Relaxed structures: Cd(0001) on LiTaO3(10−10) (lithium niobate structure)

The metal film is strained to fit the substrate, and the learned potential PET-MAD placed it. DFT then relaxed the substrate's upper half and the film's two nearest planes, with the rest of the film rigid.

The substrate's slab alone (24 Li, 72 O and 24 Ta atoms), relaxed in r2SCAN+rVV10:
120
Lattice="-1.7823 4.7951 0 -25.8014 -9.5902 0 0 0 31.5342" pbc="T T F"
O -19.264 -6.69 5.5
O -27.188 -5.12 5.5
O -6.363 -1.895 5.5
O -14.288 -0.325 5.5
Li -17.438 -6.438 6.149
Li -25.642 -4.116 6.149
Li -4.537 -1.643 6.149
Li -12.741 0.679 6.149
O -23.817 -7.052 6.429
O -17.973 -3.023 6.428
O -10.917 -2.257 6.429
O -5.072 1.772 6.428
O -22.327 -4.629 6.499
O -15.262 -3.885 6.499
O -9.426 0.166 6.499
O -2.361 0.91 6.499
Ta -13.714 -4.887 6.781
Ta -21.809 -2.86 6.781
Ta -0.813 -0.091 6.781
Ta -8.908 1.935 6.781
Ta -23.27 -5.986 7.727
Ta -16.862 -3.474 7.727
Ta -10.369 -1.19 7.727
Ta -3.961 1.321 7.727
O -21.309 -6.739 7.792
O -8.408 -1.944 7.792
O -15.869 -1.622 7.793
O -2.968 3.173 7.793
O -25.638 -8.656 8.012
O -17.191 -5.362 7.999
O -24.752 -4.771 8
O -12.737 -3.861 8.012
O -20.4 -2.998 8.011
O -4.291 -0.567 7.999
O -11.852 0.025 8
O -7.499 1.798 8.011
Li -20.484 -4.957 8.21
Li -14.081 -2.434 8.211
Li -7.583 -0.162 8.21
Li -1.18 2.362 8.211
O -23.642 -7.16 9.244
O -17.911 -2.828 9.244
O -10.741 -2.365 9.244
O -5.011 1.967 9.244
O -22.039 -4.769 9.415
O -15.135 -3.591 9.415
O -9.138 0.026 9.415
O -2.234 1.204 9.415
Ta -24.331 -9.044 9.463
Li -21.536 -8.005 9.463
Ta -17.88 -6.646 9.463
Li -15.085 -5.607 9.463
Ta -11.43 -4.249 9.463
Li -8.635 -3.21 9.463
Ta -4.98 -1.851 9.463
Li -2.185 -0.812 9.463
O -26.43 -6.122 9.662
O -19.344 -5.434 9.662
O -13.529 -1.327 9.662
O -6.443 -0.639 9.662
Li -24.574 -6.365 10.706
Li -18.093 -4.034 10.702
Li -11.674 -1.57 10.706
Li -5.192 0.761 10.702
O -25.627 -8.427 10.765
O -16.887 -5.601 10.826
O -24.678 -4.392 10.825
O -12.727 -3.632 10.765
O -20.241 -3.164 10.765
O -3.986 -0.806 10.826
O -11.777 0.403 10.825
O -7.34 1.631 10.765
Ta -20.981 -5.07 10.891
Ta -14.531 -2.672 10.891
Ta -8.08 -0.275 10.891
Ta -1.63 2.123 10.891
O -21.296 -6.96 11.079
O -8.395 -2.165 11.079
O -16.002 -1.445 11.079
O -3.101 3.35 11.079
O -26.47 -6.214 12.306
O -19.436 -5.394 12.305
Li -13.066 -4.825 12.294
O -22.108 -4.421 12.329
O -14.964 -3.897 12.33
Li -21.279 -2.485 12.291
O -13.569 -1.419 12.306
O -6.535 -0.599 12.305
Li -0.165 -0.029 12.294
O -9.207 0.374 12.329
O -2.063 0.898 12.33
Li -8.379 2.31 12.291
Ta -22.059 -8.165 12.561
O -23.834 -7.282 12.559
Ta -9.159 -3.37 12.561
O -18.118 -2.87 12.55
O -10.934 -2.487 12.559
Ta -17.367 -1.033 12.56
O -5.217 1.925 12.55
Ta -4.467 3.762 12.56
Ta -25.139 -6.403 13.565
Ta -18.549 -4.382 13.561
Ta -12.238 -1.608 13.565
Ta -5.648 0.413 13.561
O -21.304 -7.028 13.729
O -8.404 -2.233 13.729
O -16.051 -1.393 13.729
O -3.15 3.403 13.729
O -16.917 -5.258 13.916
O -24.463 -4.68 13.915
O -4.016 -0.463 13.916
O -11.562 0.115 13.915
Li -21.325 -5.191 14.186
Li -14.871 -2.797 14.19
Li -8.424 -0.396 14.186
Li -1.97 1.998 14.19
O -25.937 -7.401 14.806
O -19.808 -4.133 14.798
O -13.037 -2.606 14.807
O -6.907 0.662 14.798

The strained film alone (72 Cd atoms), relaxed in r2SCAN+rVV10:
72
Lattice="-1.7823 4.7951 0 -25.8014 -9.5902 0 0 0 31.5342" pbc="T T F"
Cd -24.165 -8.088 17.19
Cd -21.298 -7.022 17.19
Cd -26.49 -6.223 17.19
Cd -18.431 -5.957 17.19
Cd -23.623 -5.157 17.19
Cd -15.565 -4.891 17.19
Cd -20.756 -4.092 17.19
Cd -12.698 -3.826 17.19
Cd -17.889 -3.026 17.19
Cd -9.831 -2.76 17.19
Cd -15.022 -1.961 17.19
Cd -6.964 -1.694 17.19
Cd -12.156 -0.895 17.19
Cd -4.097 -0.629 17.19
Cd -9.289 0.17 17.19
Cd -1.23 0.437 17.19
Cd -6.422 1.236 17.19
Cd -3.555 2.302 17.19
Cd -25.901 -7.812 19.945
Cd -23.034 -6.746 19.945
Cd -20.167 -5.681 19.945
Cd -25.359 -4.882 19.945
Cd -17.3 -4.615 19.945
Cd -22.492 -3.816 19.945
Cd -14.433 -3.55 19.945
Cd -19.625 -2.75 19.945
Cd -11.567 -2.484 19.945
Cd -16.758 -1.685 19.945
Cd -8.7 -1.419 19.945
Cd -13.891 -0.619 19.945
Cd -5.833 -0.353 19.945
Cd -11.024 0.446 19.945
Cd -2.966 0.713 19.945
Cd -8.158 1.512 19.945
Cd -5.291 2.577 19.945
Cd -2.424 3.643 19.945
Cd -24.166 -8.088 22.627
Cd -21.299 -7.022 22.627
Cd -26.49 -6.223 22.627
Cd -18.432 -5.957 22.627
Cd -23.623 -5.157 22.627
Cd -15.565 -4.891 22.627
Cd -20.756 -4.092 22.627
Cd -12.698 -3.826 22.627
Cd -17.89 -3.026 22.627
Cd -9.831 -2.76 22.627
Cd -15.023 -1.961 22.627
Cd -6.965 -1.694 22.627
Cd -12.156 -0.895 22.627
Cd -4.098 -0.629 22.627
Cd -9.289 0.17 22.627
Cd -1.231 0.437 22.627
Cd -6.422 1.236 22.627
Cd -3.556 2.302 22.627
Cd -25.896 -7.822 25.413
Cd -23.029 -6.756 25.413
Cd -20.162 -5.69 25.413
Cd -25.354 -4.891 25.413
Cd -17.296 -4.625 25.413
Cd -22.487 -3.826 25.413
Cd -14.429 -3.559 25.413
Cd -19.62 -2.76 25.413
Cd -11.562 -2.494 25.413
Cd -16.753 -1.694 25.413
Cd -8.695 -1.428 25.413
Cd -13.886 -0.629 25.413
Cd -5.828 -0.362 25.413
Cd -11.02 0.437 25.413
Cd -2.961 0.703 25.413
Cd -8.153 1.502 25.413
Cd -5.286 2.568 25.413
Cd -2.419 3.634 25.413
